Relaxed point defects in Zn4V2O9 (P21)

Each is one defect in a periodic cell, named by the atoms that it adds and removes. Nearby atoms may have rearranged, and its site needn't be the most stable one. Unless it was free, the lattice is the bulk crystal's, which may come from another functional.

W in place of one V atom (O72V15WZn32, charge +1), loosely relaxed in r2SCAN:
120
Lattice="-4.9791 0 -9.1552 9.668 -8.1349 -0.0451 -9.668 -8.1349 0.0451" pbc="T T T"
V -3.574 -6.743 -9.141
V -9.667 -6.71 -8.864
V 0.036 -6.72 -8.873
O -1.86 -11.198 -8.762
O -6.604 -12.428 -8.682
O -6.565 -4.349 -8.654
O -1.84 -3.052 -8.741
O -5.231 -14.81 -8.483
O -5.213 -6.702 -8.452
Zn -3.489 -10.183 -8.405
Zn -3.495 -2.071 -8.398
O 0.811 -10.679 -8.108
O -8.837 -10.635 -8.091
O 3.354 -9.722 -7.991
O -9.617 -5.257 -8.002
O 0.114 -5.263 -8.04
O -6.28 -9.677 -7.924
O -2.586 -14.458 -7.788
O -2.552 -6.311 -7.803
O -10.035 -7.963 -7.73
O -0.357 -7.958 -7.741
Zn -2.095 -12.614 -7.282
Zn -5.417 -13.099 -7.175
Zn 4.173 -8.183 -7.158
Zn -2.102 -4.475 -7.242
Zn -5.397 -5.011 -7.069
O -3.933 -11.898 -7.007
Zn -5.464 -8.161 -6.976
O -3.934 -3.759 -7.017
Zn 1.014 -12.201 -6.772
Zn 0.945 -9.148 -6.776
O -3.663 -9.044 -6.822
Zn 1.036 -4.024 -6.795
O -3.694 -0.91 -6.817
Zn -8.717 -9.115 -6.741
Zn -11.709 -7.957 -6.583
Zn -2.046 -7.919 -6.57
O 2.364 -7.897 -6.174
O -7.293 -7.91 -6.109
O 2.549 -5.091 -6.104
O -7.12 -5.073 -6.038
O -4.919 -14.757 -5.941
O -0.856 -12.032 -5.853
O -0.825 -3.907 -5.855
O -4.886 -6.612 -5.823
Zn -4.043 -10.568 -5.594
O -0.834 -9.189 -5.569
Zn -4.061 -2.45 -5.592
O -8.117 -10.626 -5.496
O 1.535 -10.636 -5.522
O -10.517 -9.198 -5.542
V -7.477 -6.499 -5.082
V 2.278 -6.508 -5.122
O -2.284 -6.698 -4.964
O -2.36 -14.911 -4.923
V -1.04 -10.675 -4.76
V -1.04 -2.547 -4.768
O -9.098 -6.381 -4.682
O -5.574 -10.451 -4.472
O 4.084 -10.407 -4.518
O 0.733 -6.391 -4.52
W -4.077 -14.766 -4.357
V -3.928 -6.605 -4.404
O -2.674 -10.751 -4.194
O -2.675 -2.648 -4.21
V 2.479 -10.542 -4.08
V -7.182 -10.568 -4.046
O 3.423 -6.577 -3.752
Zn -0.906 -14.653 -3.559
O -4.103 -13.164 -3.606
O -6.548 -6.553 -3.628
Zn -0.925 -6.503 -3.573
O -4.146 -5.119 -3.607
O -0.088 -10.675 -3.335
O -4.145 -7.946 -3.301
O -0.082 -2.538 -3.35
O 5.527 -8.034 -3.244
O -7.527 -9.148 -3.079
O 2.115 -9.091 -3.145
O 2.306 -3.867 -3.078
O 2.326 -11.945 -3.039
Zn -2.94 -3.862 -2.596
Zn -2.911 -11.91 -2.546
O -1.326 -13.109 -2.366
Zn -6.016 -8.107 -2.379
Zn -5.938 -5.056 -2.382
O -1.303 -4.976 -2.354
Zn 3.555 -8.154 -2.251
Zn 3.63 -5.03 -2.28
Zn 0.485 -12.219 -2.177
Zn 0.484 -4.1 -2.188
O -1.061 -15.97 -2.149
Zn 0.402 -9.062 -2.083
O -1.049 -7.807 -2.136
Zn -9.251 -9.074 -2.044
Zn -2.887 -8.51 -1.898
Zn 6.807 -8.588 -1.832
O -4.61 -12.03 -1.392
O -4.607 -3.917 -1.397
O -2.406 -2.295 -1.351
O -2.414 -10.334 -1.348
O 1.306 -13.733 -1.237
O 1.36 -5.588 -1.212
O -5.084 -9.328 -1.114
O 4.624 -9.346 -1.106
O 3.886 -6.58 -1.064
O -5.844 -6.585 -1.021
Zn -1.492 -14.248 -0.779
Zn -1.482 -6.124 -0.761
O 0.248 -10.736 -0.718
O 0.263 -2.63 -0.725
O -8.079 -8.376 -0.472
O 1.653 -8.36 -0.539
O -3.152 -7.086 -0.423
O 6.553 -7.126 -0.419
V -4.998 -10.776 -0.256
V 4.672 -10.824 -0.287
V 1.409 -14.879 -0.011
V -1.395 -10.792 -0.016
V -1.375 -2.728 -0.024

Sb in place of one V atom (O72SbV15Zn32), loosely relaxed in r2SCAN:
120
Lattice="-4.9791 0 -9.1552 9.668 -8.1349 -0.0451 -9.668 -8.1349 0.0451" pbc="T T T"
V -3.615 -6.758 -9.13
V 0.029 -6.733 -8.917
V -9.638 -6.754 -8.782
O -1.853 -11.194 -8.677
O -1.841 -3.084 -8.749
O -6.599 -12.428 -8.637
O -6.612 -4.301 -8.619
O -5.091 -14.743 -8.508
Zn -3.51 -10.194 -8.391
O -5.263 -6.679 -8.435
Zn -3.499 -2.079 -8.432
O 0.837 -10.657 -8.168
O -8.827 -10.683 -8.097
O 0.097 -5.283 -8.062
O 3.38 -9.636 -8.041
O -9.457 -5.299 -7.979
O -6.341 -9.645 -7.921
O -0.392 -7.974 -7.787
O -2.586 -6.311 -7.801
O -2.374 -14.445 -7.656
O -9.915 -7.994 -7.639
Zn -2.114 -4.482 -7.258
Zn -5.385 -13.158 -7.099
Zn -2.136 -12.574 -7.143
Zn 4.24 -8.128 -7.108
Zn -5.407 -4.986 -7.07
O -3.959 -11.873 -6.997
Zn -5.47 -8.15 -6.978
O -3.94 -3.743 -7.022
Zn 1.058 -12.152 -6.779
Zn 0.954 -9.098 -6.843
O -3.686 -9.038 -6.807
Zn 1.037 -4.078 -6.803
O -3.637 -0.899 -6.849
Zn -8.629 -9.176 -6.718
Zn -2.064 -7.898 -6.571
Zn -11.682 -7.942 -6.434
O 2.387 -7.892 -6.203
O -7.271 -7.902 -6.06
O 2.564 -5.086 -6.09
O -7.108 -5.051 -5.995
O -0.833 -3.933 -5.868
O -4.858 -14.765 -5.842
O -0.808 -12.027 -5.833
O -4.914 -6.59 -5.814
O 1.497 -10.565 -5.573
Zn -4.062 -10.548 -5.575
O -0.87 -9.173 -5.581
Zn -4.042 -2.413 -5.61
O -8.102 -10.675 -5.5
O -10.499 -9.239 -5.512
V 2.219 -6.511 -5.134
O -2.331 -6.7 -4.95
V -7.433 -6.485 -5.041
O -2.308 -14.863 -4.891
V -1.033 -10.652 -4.763
V -1.048 -2.591 -4.763
O 0.617 -6.391 -4.668
O 4.078 -10.29 -4.595
O -9.039 -6.378 -4.604
V -3.96 -14.755 -4.38
O -5.569 -10.48 -4.429
V -3.97 -6.597 -4.382
O -2.67 -10.777 -4.206
O -2.684 -2.672 -4.21
V 2.474 -10.449 -4.143
V -7.188 -10.6 -4.034
O 3.209 -6.561 -3.713
O -4.141 -13.247 -3.61
O -6.488 -6.55 -3.578
Zn -0.942 -6.498 -3.577
O -4.156 -5.117 -3.593
Zn -0.911 -14.623 -3.544
O -0.075 -2.583 -3.352
O -0.109 -10.617 -3.323
O -4.155 -7.972 -3.292
O 5.535 -7.961 -3.302
O 2.307 -11.855 -3.164
O 2.097 -9.045 -3.151
O -7.541 -9.144 -3.136
O 2.307 -3.86 -3.027
Zn -2.94 -11.985 -2.591
Zn -2.997 -3.866 -2.573
Zn -5.989 -8.182 -2.408
Zn 3.663 -8.118 -2.416
Zn 3.743 -5.065 -2.431
O -1.316 -13.107 -2.327
Zn -6.147 -5.042 -2.283
O -1.344 -4.978 -2.344
Zn 0.44 -12.15 -2.172
Zn 0.469 -4.129 -2.167
O -1.011 -15.96 -2.136
Zn -9.261 -9.124 -2.058
Zn 0.412 -9.033 -2.067
O -1.065 -7.803 -2.136
Zn -2.883 -8.555 -1.918
Zn 6.827 -8.54 -1.944
O 1.563 -13.503 -1.369
O -4.605 -12.054 -1.403
O -2.431 -10.38 -1.362
O -4.709 -3.976 -1.377
O -2.459 -2.266 -1.383
O 4.522 -9.391 -1.168
O 1.294 -5.646 -1.227
O -5.076 -9.359 -1.099
O 3.881 -6.589 -1.089
O -5.97 -6.715 -0.882
Zn -1.512 -6.122 -0.761
Zn -1.463 -14.253 -0.733
O 0.208 -10.718 -0.69
O 0.204 -2.676 -0.728
O -8.034 -8.551 -0.529
O 1.586 -8.383 -0.486
O -3.186 -7.107 -0.462
O 6.559 -7.134 -0.444
V -4.996 -10.819 -0.257
V 4.635 -10.826 -0.298
Sb -7.965 -6.731 -0.062
V -1.439 -10.798 0.006
V -1.435 -2.687 -0.028

Sb in place of one V atom (O72SbV15Zn32, charge +2), loosely relaxed in r2SCAN:
120
Lattice="-4.9791 0 -9.1552 9.668 -8.1349 -0.0451 -9.668 -8.1349 0.0451" pbc="T T T"
V 0.035 -6.725 -8.955
V -9.58 -6.708 -8.949
V -3.554 -14.91 -8.845
O -1.814 -3.109 -8.825
O -6.592 -12.362 -8.651
O -1.878 -11.26 -8.694
O -6.512 -4.358 -8.654
Zn -3.456 -10.102 -8.454
O -5.197 -6.657 -8.52
Zn -3.494 -2.175 -8.526
O -8.789 -10.748 -8.223
O 0.125 -5.254 -8.167
O -9.472 -5.238 -8.155
O -5.204 -14.678 -8.089
O 0.862 -10.704 -8.103
O -6.434 -9.494 -8.04
O -6.122 -1.639 -8.018
O -2.579 -6.208 -7.873
O -0.432 -7.896 -7.774
O -9.677 -7.912 -7.683
O -2.443 -14.459 -7.583
Zn -2.125 -4.418 -7.272
Zn -2.257 -12.539 -7.164
Zn 3.839 -8.136 -7.199
O -4.007 -11.663 -7.112
Zn -5.406 -8.05 -7.052
Zn -5.47 -12.863 -7.028
Zn -8.312 -9.2 -7.026
Zn -5.399 -4.857 -7.03
O -3.929 -3.473 -7.034
Zn 0.99 -12.221 -6.782
Zn 0.758 -9.211 -6.818
O -3.67 -8.942 -6.845
Zn 0.985 -4.06 -6.831
Zn -2.052 -7.841 -6.617
O 2.131 -7.892 -6.316
Zn -10.856 -7.463 -6.205
O 2.509 -5.153 -6.135
O 5.316 -8.46 -5.969
O -7.138 -7.92 -6.05
O -7.173 -5.092 -6.01
O -0.858 -12.112 -5.857
O -4.858 -6.438 -5.886
O -0.819 -4.036 -5.877
O -10.75 -9.397 -5.792
O -8.08 -10.609 -5.605
Zn -4.039 -10.422 -5.592
O -0.915 -9.234 -5.607
O 1.435 -10.656 -5.488
Zn -4.15 -2.285 -5.488
O -4.301 -13.476 -5.262
V 2.187 -6.574 -5.189
V -7.534 -6.537 -5.091
O -2.283 -6.666 -5.005
V -1.097 -2.619 -4.859
V -1.028 -10.725 -4.777
O -9.233 -6.614 -4.839
O -2.208 -15.128 -4.697
Sb 5.586 -7.177 -4.56
O 3.968 -10.703 -4.459
O -5.599 -10.477 -4.496
V -3.93 -6.612 -4.454
O 0.733 -6.411 -4.417
O -2.679 -10.836 -4.244
O -2.719 -2.742 -4.241
V -7.209 -10.598 -4.099
O 3.543 -6.887 -4.086
V 2.366 -10.673 -4.028
O -4.214 -13.352 -3.698
O -6.687 -6.574 -3.6
Zn -0.981 -6.488 -3.586
O -4.168 -5.223 -3.534
O -0.056 -2.49 -3.492
Zn -0.843 -14.65 -3.4
O -4.188 -8.03 -3.443
O -0.116 -10.706 -3.331
O 2.305 -3.983 -3.257
O 2.135 -9.181 -3.117
O 2.187 -12.072 -2.958
O -7.492 -9.239 -2.992
O 5.532 -8.272 -3.038
Zn -2.905 -12.037 -2.66
Zn -2.995 -3.862 -2.603
Zn 3.7 -5.099 -2.482
Zn -5.979 -8.134 -2.418
O -1.325 -4.951 -2.389
Zn 0.481 -4.129 -2.352
O -1.297 -13.127 -2.251
Zn 3.626 -8.285 -2.259
Zn -5.988 -5.103 -2.343
O -1.057 -7.832 -2.196
Zn 0.407 -9.054 -2.11
Zn 0.468 -12.238 -2.015
Zn -9.19 -9.114 -2.015
Zn -2.886 -8.562 -2.035
O -0.884 -15.924 -1.917
Zn 6.978 -8.535 -1.8
O -4.594 -12.067 -1.554
O -4.668 -3.899 -1.46
O -2.421 -10.385 -1.445
O -2.413 -2.296 -1.356
O 1.359 -5.612 -1.334
O 3.937 -6.594 -1.209
O -5.053 -9.361 -1.137
O -5.88 -6.663 -1.006
O 1.251 -13.803 -0.939
O 4.492 -9.397 -0.92
O 0.28 -2.704 -0.871
Zn -1.448 -6.13 -0.82
O 0.199 -10.668 -0.708
Zn -1.426 -14.204 -0.588
O 1.666 -8.347 -0.551
O -3.143 -7.06 -0.642
V -4.974 -10.853 -0.362
O 6.617 -7.15 -0.344
V 4.649 -10.9 -0.236
V -1.458 -10.735 -0.059
O -8.176 -8.458 -0.064
V 1.412 -6.706 -0.06
V -1.334 -2.767 -0.097

Sb in place of one V atom (O72SbV15Zn32, charge -2), loosely relaxed in r2SCAN:
120
Lattice="-4.9791 0 -9.1552 9.668 -8.1349 -0.0451 -9.668 -8.1349 0.0451" pbc="T T T"
V -6.562 -10.691 -9.094
V -3.569 -6.758 -9.138
V -6.434 -2.749 -9.138
V 0 -6.765 -8.901
V -9.625 -6.756 -8.829
O -1.825 -3.176 -8.711
O -6.632 -12.313 -8.592
O -1.721 -10.94 -8.602
O -6.642 -4.385 -8.597
O -5.229 -14.732 -8.448
Zn -3.544 -10.267 -8.392
O -5.212 -6.698 -8.435
Zn -3.5 -2.136 -8.348
O 0.963 -10.657 -8.189
O -8.819 -10.709 -8.125
O 3.428 -9.691 -8.005
O -9.526 -5.268 -8.042
O 0.119 -5.334 -8.021
O -2.467 -14.547 -7.893
O -6.527 -9.504 -7.865
O -0.389 -8.025 -7.763
O -2.548 -6.332 -7.787
O -9.889 -8.008 -7.672
Zn -2.125 -12.681 -7.419
Zn -5.355 -13.171 -7.165
Zn 4.303 -8.125 -7.153
Zn -2.098 -4.519 -7.186
Zn -5.409 -4.979 -7.063
O -3.919 -11.885 -7.036
O -3.92 -3.759 -6.973
Zn -5.462 -8.129 -6.939
Zn 1.019 -12.181 -6.805
Zn -8.531 -9.137 -6.794
O -3.711 -9.061 -6.805
Zn 0.989 -9.106 -6.835
Zn 1.039 -4.067 -6.794
O -3.646 -0.924 -6.727
Zn -2.069 -7.961 -6.569
Zn -11.71 -7.913 -6.6
O 2.41 -7.893 -6.205
O 2.585 -5.059 -6.085
O -7.256 -7.853 -5.959
O -7.124 -5.027 -6.008
O -0.873 -12.031 -5.937
O -4.882 -14.743 -5.813
O -4.896 -6.552 -5.807
O -0.811 -3.904 -5.84
Zn -4.012 -10.61 -5.578
O 1.416 -10.577 -5.574
O -8.153 -10.628 -5.494
O -10.536 -9.19 -5.511
O -0.888 -9.197 -5.518
Zn -4.011 -2.417 -5.536
V 2.227 -6.501 -5.162
O -2.266 -14.838 -4.962
O -2.317 -6.731 -4.969
V -7.426 -6.417 -4.976
V -1.006 -10.722 -4.775
O 0.604 -6.395 -4.75
V -0.999 -2.528 -4.747
O 4.039 -10.324 -4.637
O -5.582 -10.474 -4.504
O -9.032 -6.315 -4.527
V -3.905 -14.754 -4.421
V -3.949 -6.591 -4.375
O -2.646 -10.843 -4.202
V 2.446 -10.52 -4.165
O -2.634 -2.658 -4.173
V -7.189 -10.561 -4.046
O 3.122 -6.569 -3.682
O -4.124 -13.272 -3.596
Zn -0.921 -6.497 -3.61
O -4.042 -5.118 -3.588
Zn -0.926 -14.689 -3.53
O -6.456 -6.467 -3.541
O 5.519 -7.966 -3.378
O 2.311 -11.982 -3.325
O -0.099 -10.741 -3.304
O -4.141 -7.984 -3.301
O -0.046 -2.512 -3.311
O 2.114 -9.156 -3.082
O -7.509 -9.121 -3.13
O 2.321 -3.836 -3.045
Zn -2.91 -12.02 -2.57
Zn -2.943 -3.864 -2.56
Zn 3.747 -5.076 -2.456
Zn -5.977 -8.145 -2.399
Zn 3.646 -8.112 -2.443
O -1.301 -5 -2.36
O -1.284 -13.147 -2.271
O -1.101 -16.044 -2.154
O -1.034 -7.806 -2.172
Zn 0.489 -4.117 -2.182
Zn 0.407 -9.066 -2.068
Zn -6.257 -4.946 -2.06
Zn 0.449 -12.162 -1.986
Zn 6.732 -8.608 -1.958
Zn -9.233 -9.121 -1.907
Zn -2.854 -8.519 -1.937
O -4.608 -12.099 -1.403
O -2.515 -10.359 -1.38
O -4.72 -3.855 -1.402
O -2.436 -2.308 -1.367
O 4.698 -9.256 -1.192
O 1.313 -5.641 -1.234
O -5.167 -9.417 -1.104
O 3.852 -6.587 -1.074
O -5.783 -6.678 -1.012
Zn -1.474 -14.376 -0.756
O 1.836 -12.792 -0.825
Zn -1.472 -6.12 -0.752
O 0.158 -2.819 -0.671
O 0.059 -10.542 -0.623
O 1.633 -8.37 -0.499
O 6.511 -7.15 -0.452
O -3.123 -7.126 -0.437
Sb -8.161 -6.699 -0.38
V -5.023 -10.864 -0.263
V 4.727 -10.708 -0.301
O -8.086 -8.746 -0.345

Sb in place of one V atom (O72SbV15Zn32, charge -1, atomic moments summing to 0.8 μB), loosely relaxed in r2SCAN:
120
Lattice="-4.9791 0 -9.1552 9.668 -8.1349 -0.0451 -9.668 -8.1349 0.0451" pbc="T T T"
V -6.503 -10.729 -9.115
V -3.582 -6.75 -9.137
V 0.014 -6.754 -8.905
V -9.636 -6.762 -8.817
O -1.835 -3.128 -8.724
O -6.615 -12.352 -8.607
O -1.78 -11.053 -8.64
O -6.63 -4.349 -8.604
O -5.18 -14.735 -8.457
Zn -3.532 -10.229 -8.382
O -5.229 -6.683 -8.439
Zn -3.503 -2.112 -8.383
O 0.911 -10.665 -8.186
O -8.815 -10.711 -8.123
O 3.396 -9.665 -8.014
O -9.514 -5.284 -8.024
O 0.117 -5.317 -8.037
O -6.475 -9.54 -7.891
O -2.436 -14.523 -7.767
O -0.385 -8.008 -7.771
O -2.559 -6.321 -7.792
O -9.875 -8.007 -7.66
Zn -2.113 -12.655 -7.283
Zn -2.11 -4.498 -7.214
Zn -5.367 -13.16 -7.131
Zn 4.267 -8.125 -7.119
Zn -5.41 -4.984 -7.062
O -3.924 -11.882 -7.023
Zn -5.459 -8.13 -6.954
O -3.932 -3.756 -6.995
Zn 1.03 -12.176 -6.8
Zn -8.518 -9.157 -6.801
O -3.702 -9.05 -6.801
Zn 0.984 -9.104 -6.844
Zn 1.036 -4.073 -6.793
O -3.65 -0.92 -6.787
Zn -2.065 -7.933 -6.575
Zn -11.691 -7.935 -6.519
O 2.401 -7.891 -6.198
O 2.58 -5.063 -6.082
O -7.252 -7.866 -5.986
O -7.124 -5.037 -6
O -0.838 -12.042 -5.889
O -0.823 -3.908 -5.856
O -4.882 -14.751 -5.812
O -4.9 -6.562 -5.807
Zn -4.03 -10.59 -5.575
O 1.443 -10.568 -5.576
O -0.891 -9.196 -5.552
Zn -4.027 -2.418 -5.572
O -8.143 -10.637 -5.499
O -10.527 -9.199 -5.505
V 2.224 -6.5 -5.146
O -2.313 -6.726 -4.962
V -7.429 -6.439 -4.993
O -2.287 -14.848 -4.927
V -1.019 -10.697 -4.772
V -1.016 -2.546 -4.756
O 0.607 -6.387 -4.723
O 4.053 -10.347 -4.615
O -5.582 -10.469 -4.487
O -9.032 -6.341 -4.538
V -3.929 -14.755 -4.395
V -3.946 -6.593 -4.38
O -2.657 -10.831 -4.205
V 2.451 -10.496 -4.16
O -2.654 -2.655 -4.194
V -7.191 -10.568 -4.048
O 3.148 -6.565 -3.684
O -4.128 -13.267 -3.587
Zn -0.924 -6.493 -3.591
O -4.069 -5.116 -3.595
Zn -0.931 -14.668 -3.535
O -6.469 -6.484 -3.542
O 2.275 -11.943 -3.27
O -0.112 -10.676 -3.309
O -4.146 -7.977 -3.299
O 5.525 -7.971 -3.344
O -0.057 -2.535 -3.325
O -7.52 -9.118 -3.139
O 2.114 -9.12 -3.105
O 2.317 -3.834 -3.04
Zn -2.916 -12.012 -2.571
Zn -2.956 -3.858 -2.573
Zn -5.974 -8.163 -2.406
Zn 3.653 -8.117 -2.425
Zn 3.734 -5.072 -2.438
O -1.313 -4.986 -2.351
O -1.283 -13.138 -2.286
O -1.045 -7.803 -2.154
Zn -6.205 -4.993 -2.16
Zn 0.483 -4.114 -2.172
O -1.055 -16.006 -2.133
Zn 0.454 -12.156 -2.085
Zn 0.41 -9.052 -2.064
Zn -9.237 -9.124 -1.977
Zn 6.767 -8.584 -1.942
Zn -2.862 -8.538 -1.938
O -4.611 -12.082 -1.403
O -2.473 -10.372 -1.377
O -4.719 -3.908 -1.403
O -2.438 -2.293 -1.375
O 4.643 -9.314 -1.178
O 1.319 -5.63 -1.231
O -5.117 -9.394 -1.105
O 3.864 -6.592 -1.076
O 1.772 -13.001 -0.96
O -5.894 -6.715 -0.948
Zn -1.487 -6.119 -0.756
Zn -1.468 -14.331 -0.738
O 0.181 -2.752 -0.684
O 0.121 -10.607 -0.645
O 1.618 -8.368 -0.494
O -3.158 -7.106 -0.469
O -8.037 -8.675 -0.432
O 6.532 -7.149 -0.449
V -5.013 -10.846 -0.262
V 4.687 -10.763 -0.304
Sb -8.073 -6.708 -0.225
V -1.448 -2.721 0.004

Sb in place of one V atom (O72SbV15Zn32, charge +1, atomic moments summing to 0.9 μB), loosely relaxed in r2SCAN:
120
Lattice="-4.9791 0 -9.1552 9.668 -8.1349 -0.0451 -9.668 -8.1349 0.0451" pbc="T T T"
V 0.005 -6.746 -8.965
V -3.548 -14.924 -8.914
V -9.581 -6.695 -8.946
O -1.878 -11.248 -8.667
O -6.524 -4.334 -8.659
O -1.826 -2.991 -8.747
O -6.579 -12.38 -8.626
O -5.203 -6.634 -8.489
Zn -3.559 -2.148 -8.497
Zn -3.463 -10.078 -8.45
O -5.215 -14.732 -8.203
O -8.769 -10.747 -8.202
O 0.102 -5.259 -8.205
O -9.476 -5.228 -8.153
O 0.859 -10.68 -8.111
O -6.437 -9.487 -8.057
O -6.097 -1.607 -8.04
O -2.594 -6.187 -7.846
O -2.445 -14.469 -7.651
O -9.67 -7.897 -7.673
O -0.441 -7.896 -7.746
Zn -2.142 -4.384 -7.272
O -4.052 -11.6 -7.175
Zn 3.874 -8.123 -7.156
Zn -5.452 -12.943 -7.062
Zn -2.341 -12.566 -7.118
Zn -8.336 -9.21 -6.973
Zn -5.419 -8.052 -7.048
Zn -5.395 -4.841 -7.029
O -3.943 -3.444 -6.997
Zn 0.994 -4.081 -6.857
Zn 0.97 -12.213 -6.787
Zn 0.75 -9.204 -6.799
O -3.682 -8.935 -6.809
Zn -2.061 -7.838 -6.597
O 2.15 -7.918 -6.29
Zn -10.908 -7.495 -6.255
O 2.467 -5.181 -6.154
O 5.362 -8.401 -5.97
O -7.143 -7.924 -6.042
O -7.167 -5.073 -6.03
O -0.886 -12.123 -5.865
O -4.871 -6.435 -5.872
O -0.804 -4.049 -5.887
O -10.635 -9.414 -5.793
O -4.304 -13.578 -5.624
O -8.028 -10.645 -5.59
Zn -4.049 -10.453 -5.591
O -0.947 -9.254 -5.593
O 1.412 -10.664 -5.49
Zn -4.131 -2.182 -5.45
V 2.162 -6.577 -5.177
V -7.494 -6.517 -5.091
O -2.295 -6.662 -4.996
V -1.058 -2.637 -4.864
V -1.055 -10.749 -4.768
O -9.166 -6.563 -4.792
O -2.145 -15.134 -4.73
Sb 5.625 -7.026 -4.574
O 3.953 -10.688 -4.485
O -5.571 -10.493 -4.451
V -3.941 -6.601 -4.442
O 0.693 -6.429 -4.42
O -2.683 -2.729 -4.254
O -2.701 -10.891 -4.23
V -7.183 -10.634 -4.072
O 3.501 -6.816 -4.064
V 2.357 -10.659 -4.035
O -6.628 -6.559 -3.605
Zn -1.002 -6.52 -3.563
O -4.157 -5.2 -3.529
O -0.014 -2.533 -3.496
Zn -0.834 -14.636 -3.411
O -4.184 -8.018 -3.435
O -4.038 -13.636 -3.258
O -0.119 -10.713 -3.337
O 5.528 -8.333 -3.179
O 2.343 -4.016 -3.228
O 2.127 -9.172 -3.115
O 2.2 -12.055 -2.962
O -7.471 -9.258 -2.978
Zn -2.934 -12.104 -2.634
Zn -2.985 -3.853 -2.604
Zn 3.804 -5.141 -2.513
Zn 3.691 -8.274 -2.367
Zn -5.982 -8.124 -2.413
O -1.326 -4.957 -2.39
Zn 0.496 -4.153 -2.351
Zn -5.98 -5.086 -2.338
O -1.255 -13.13 -2.234
O -1.088 -7.861 -2.175
Zn 0.398 -9.06 -2.1
O -0.901 -15.959 -1.96
Zn 0.482 -12.233 -2.015
Zn -9.183 -9.13 -2.022
Zn -2.93 -8.583 -1.979
Zn 6.94 -8.531 -1.907
O -4.696 -11.926 -1.522
O -4.672 -3.876 -1.451
O -2.418 -10.433 -1.441
O -2.421 -2.282 -1.374
O 1.306 -5.634 -1.319
O 3.849 -6.633 -1.166
O -4.972 -9.242 -1.087
O 1.286 -13.811 -1.002
O -5.874 -6.64 -1.01
O 4.458 -9.379 -0.94
O 0.268 -2.72 -0.877
Zn -1.435 -6.119 -0.809
O 0.196 -10.676 -0.714
Zn -1.444 -14.253 -0.631
O -3.137 -7.023 -0.629
O 1.608 -8.362 -0.504
O 6.569 -7.159 -0.407
V -4.995 -10.756 -0.315
V 4.631 -10.873 -0.233
O -8.154 -8.473 -0.136
V -1.349 -2.745 -0.105
V -1.456 -10.754 -0.049
V 1.41 -6.708 -0.038

Na in place of one Zn atom (NaO72V16Zn31, charge +1), loosely relaxed in r2SCAN:
120
Lattice="-4.9791 0 -9.1552 9.668 -8.1349 -0.0451 -9.668 -8.1349 0.0451" pbc="T T T"
V -3.545 -14.839 -9.159
V -6.368 -10.816 -9.146
V 0.016 -6.64 -8.874
V -9.698 -6.71 -8.847
O -1.785 -11.163 -8.732
O -6.479 -4.387 -8.67
O -1.801 -3 -8.725
O -6.576 -12.443 -8.637
O -5.236 -6.773 -8.479
O -5.19 -14.764 -8.409
Zn -3.459 -10.224 -8.396
Zn -3.471 -2.041 -8.374
O 0.957 -10.796 -8.125
O -8.805 -10.604 -8.028
O -9.679 -5.246 -7.98
O -6.263 -9.698 -7.903
O -0.48 -7.975 -7.873
O 0.063 -5.24 -7.918
O -6.176 -1.607 -7.935
O -2.564 -14.449 -7.785
O -2.628 -6.286 -7.814
O -10.035 -7.955 -7.698
Zn -2.048 -12.625 -7.241
Zn -2.075 -4.467 -7.247
Zn -5.393 -13.139 -7.06
Zn 4.229 -8.148 -7.115
Zn -5.354 -5.025 -7.073
O -3.893 -11.938 -6.959
Zn 0.825 -9.205 -6.971
Zn -5.467 -8.182 -6.973
O -3.913 -3.742 -6.964
Zn 1.047 -12.277 -6.779
O -3.659 -9.073 -6.825
O -3.65 -0.882 -6.797
Zn -8.732 -9.103 -6.666
Zn 1.046 -4.013 -6.73
Zn -2.067 -7.908 -6.618
O 2.169 -7.84 -6.614
Zn -11.703 -7.895 -6.503
O -7.29 -7.927 -6.058
O -7.097 -5.093 -6.024
O 2.564 -5.098 -6.049
O -0.793 -12.034 -5.799
O -4.91 -6.629 -5.834
O -0.846 -3.831 -5.819
O -0.833 -9.242 -5.657
O 1.579 -10.657 -5.621
Zn -4.001 -10.582 -5.573
O 4.461 -6.746 -5.645
Zn -4.08 -2.4 -5.569
O -8.04 -10.633 -5.465
O -10.487 -9.142 -5.474
V 2.131 -6.659 -5.378
V -7.481 -6.503 -5.058
O -2.382 -14.759 -4.99
O -2.31 -6.734 -4.995
O 0.559 -6.457 -4.869
V -0.977 -10.665 -4.746
O -9.098 -6.377 -4.65
V -1.069 -2.498 -4.722
O 4.003 -10.215 -4.549
O -5.507 -10.49 -4.407
V -3.941 -6.601 -4.421
V -3.997 -14.767 -4.34
O -2.598 -10.769 -4.165
V 2.405 -10.441 -4.162
O -2.709 -2.58 -4.165
V -7.123 -10.615 -4.009
O 2.737 -7.591 -3.875
O -4.145 -5.088 -3.673
Zn -0.98 -14.664 -3.579
O 1.863 -8.718 -3.552
O -6.566 -6.52 -3.589
Zn -0.921 -6.502 -3.627
O -4.287 -13.282 -3.514
O 0.109 -10.546 -3.368
O -4.177 -7.919 -3.298
O 5.607 -7.898 -3.277
O -0.061 -2.537 -3.341
O 2.355 -3.963 -3.088
O 2.381 -11.776 -3.02
O -7.484 -9.21 -3.026
Zn -2.93 -11.994 -2.575
Zn -2.908 -3.872 -2.606
O -1.29 -13.084 -2.374
Zn -6.025 -8.092 -2.352
Zn -5.945 -5.027 -2.4
O -1.28 -4.984 -2.409
Zn 3.807 -4.927 -2.27
Zn 0.496 -12.179 -2.178
O -1.135 -7.775 -2.166
Zn 0.507 -4.096 -2.193
O -1.065 -15.953 -2.122
Zn -9.254 -9.071 -2.023
Zn 0.267 -9.038 -1.962
Na 3.529 -8.273 -2.021
Zn -2.962 -8.523 -1.858
Zn 6.769 -8.583 -1.823
O -4.546 -4.02 -1.403
O -2.278 -2.308 -1.36
O -4.504 -11.944 -1.316
O -2.362 -10.341 -1.345
O 1.316 -13.673 -1.22
O 1.273 -5.63 -1.231
O 4.939 -9.471 -1.064
O -4.993 -9.257 -1.076
O -5.885 -6.582 -0.995
O 3.879 -6.379 -1.009
Zn -1.457 -14.244 -0.761
Zn -1.49 -6.113 -0.79
O 0.266 -10.743 -0.702
O 0.347 -2.646 -0.726
O 1.642 -8.393 -0.607
O -8.091 -8.336 -0.473
O -3.178 -7.042 -0.403
O 6.529 -7.033 -0.424
V 4.777 -10.923 -0.277
V -4.949 -10.708 -0.199
V 1.378 -6.771 -0.011
V -1.296 -2.746 -0.014
